Relaxed crystal structures

La3Bi7 (Cmmm), relaxed in r2SCAN+rVV10:
{"group": "Cmmm", "cell": {"a": 4.842, "b": 27.144, "c": 4.792}, "sites": [["La", "2a", 0, 0, 0], ["La", "4i", 0, 0.184, 0], ["Bi", "2c", 0.5, 0, 0.5], ["Bi", "4i", 0, 0.4059, 0], ["Bi", "4j", 0, 0.0955, 0.5], ["Bi", "4j", 0, 0.2946, 0.5]]}

BaLa5Bi6 (C2/m), relaxed in r2SCAN+rVV10:
{"group": "C2/m", "cell": {"a": 8.21, "b": 14.222, "c": 8.207, "beta": 109.54}, "sites": [["Ba", "2a", 0, 0, 0], ["La", "2d", 0, 0.5, 0.5], ["La", "4g", 0, 0.3322, 0], ["La", "4h", 0, 0.1631, 0.5], ["Bi", "4i", 0.2606, 0, 0.7455], ["Bi", "8j", 0.2412, 0.3274, 0.7427]]}

Ni2Bi3 (R-3c), relaxed in r2SCAN+rVV10:
{"group": "R-3c", "cell": {"a": 6.821, "c": 16.273}, "sites": [["Ni", "12c", 0, 0, 0.1682], ["Bi", "18e", 0.3431, 0, 0.25]]}

Pd2Bi (I4/mmm), relaxed in r2SCAN+rVV10:
{"group": "I4/mmm", "cell": {"a": 3.593, "c": 8.525}, "sites": [["Pd", "4e", 0, 0, 0.3299], ["Bi", "2a", 0, 0, 0]]}

Pd2Bi (Cmc21), relaxed in r2SCAN+rVV10:
{"group": "Cmc2_1", "cell": {"a": 3.467, "b": 18.212, "c": 7.131}, "sites": [["Bi", "4a", 0, 0.0557, 0], ["Bi", "4a", 0, 0.2933, -0.0363], ["Pd", "4a", 0, 0.6749, 0.0854], ["Pd", "4a", 0, 0.1679, 0.7426], ["Pd", "4a", 0, 0.4567, 0.1842], ["Pd", "4a", 0, 0.9128, 0.8719]]}
